Relaxed structures: Al0.5Ga0.5N/In0.1875Al0.8125N on GaN(10−10)

Each layer is strained to the substrate's lattice, and an alloy is one quasirandom cell.

A superlattice of the two layers (Al42Ga16In6N64), relaxed in r2SCAN:
128
Lattice="10.362 0 0 0 6.364 0 0 0 21.7629" pbc="T T T"
N 5.783 1.636 0.825
N 5.844 4.73 0.821
Al 3.847 1.627 0.914
Ga 9.066 1.607 0.88
Ga 3.855 4.736 0.909
Ga 9.066 4.758 0.878
N 0.684 1.599 0.976
N 0.69 4.767 0.966
Ga 6.434 0.005 1.733
N 3.225 0.034 1.781
N 8.402 0.002 1.751
N 3.202 3.147 1.848
Al 1.288 3.185 1.83
Al 6.442 3.178 1.754
N 8.363 3.181 1.812
Al 1.298 6.363 1.802
N 5.775 3.185 3.531
N 0.617 3.225 3.592
Al 3.865 3.188 3.605
Al 9.058 3.188 3.579
N 0.69 6.324 3.585
Al 3.849 6.358 3.582
N 5.759 6.362 3.563
Ga 9.074 6.359 3.578
N 3.272 1.591 4.441
N 8.439 1.624 4.449
Ga 1.295 1.599 4.467
Ga 6.458 1.593 4.457
N 8.421 4.74 4.456
Al 1.299 4.767 4.479
N 3.233 4.772 4.478
Ga 6.446 4.772 4.47
N 0.689 1.591 6.313
Ga 3.873 1.586 6.3
N 5.844 1.555 6.31
Ga 9.064 1.585 6.3
N 0.704 4.773 6.274
Al 3.851 4.778 6.288
N 5.773 4.81 6.309
Ga 9.075 4.778 6.294
Al 1.305 3.186 7.145
Al 1.293 6.36 7.146
N 3.224 3.22 7.197
Ga 6.445 3.19 7.195
N 8.411 3.186 7.194
N 3.206 6.326 7.19
Al 6.452 6.355 7.19
N 8.371 6.358 7.221
N 0.624 0.035 8.897
N 0.702 3.147 8.917
Al 3.859 0 8.97
N 5.771 0.002 8.96
Al 9.063 0.002 8.99
Al 3.841 3.182 9.002
N 5.754 3.179 9.022
Ga 9.085 3.179 9.02
Al 1.284 1.574 9.798
Ga 1.292 4.789 9.8
N 8.421 1.549 9.895
N 3.234 1.567 9.872
Ga 6.466 1.581 9.891
N 3.293 4.796 9.883
Ga 6.465 4.782 9.891
N 8.427 4.814 9.894
N 0.494 1.566 11.477
N 0.474 4.796 11.528
Al 3.982 1.572 11.645
Al 8.995 1.572 11.697
Al 3.995 4.791 11.659
Al 8.979 4.789 11.704
N 5.89 1.589 11.772
N 5.9 4.774 11.777
N 3.402 3.181 12.397
In 1.331 0.005 12.596
N 3.485 0 12.621
In 1.269 3.174 12.557
Al 6.541 3.178 12.631
N 8.457 3.178 12.62
Al 6.478 0.002 12.668
N 8.407 0.003 12.653
In 3.927 3.181 14.439
Al 3.918 0 14.487
N 5.857 0 14.494
Al 9.033 0 14.471
N 6.067 3.181 14.468
Al 9.027 3.181 14.47
N 0.574 0.001 14.573
N 0.608 3.18 14.577
N 3.173 1.47 15.432
Al 1.232 1.574 15.387
Al 6.538 1.577 15.365
N 8.425 1.581 15.353
Al 1.232 4.79 15.384
Al 6.537 4.786 15.365
N 8.425 4.782 15.352
N 3.173 4.894 15.433
N 0.491 1.606 17.074
N 0.491 4.758 17.073
Al 3.985 1.579 17.153
N 5.907 1.587 17.17
Al 8.991 1.598 17.173
Al 3.985 4.783 17.156
N 5.907 4.777 17.17
Al 8.991 4.767 17.174
N 3.417 0.001 17.961
In 1.282 0 18.136
Al 6.531 0.001 18.077
N 8.446 0.001 18.095
In 1.334 3.182 18.147
N 3.493 3.178 18.084
Al 6.472 3.181 18.091
N 8.4 3.182 18.1
N 6.071 0.002 19.921
Al 9.011 0.004 19.943
Al 3.924 3.178 19.948
N 5.856 3.183 19.919
Al 9.02 3.18 19.921
In 3.939 0.007 19.994
N 0.548 3.18 20.128
N 0.583 0.006 20.16
Al 6.511 1.615 20.819
N 8.409 1.609 20.791
Al 6.524 4.751 20.808
N 8.419 4.758 20.784
Al 1.237 1.62 20.945
N 3.158 1.742 20.915
N 3.135 4.626 20.859
Al 1.227 4.749 20.933
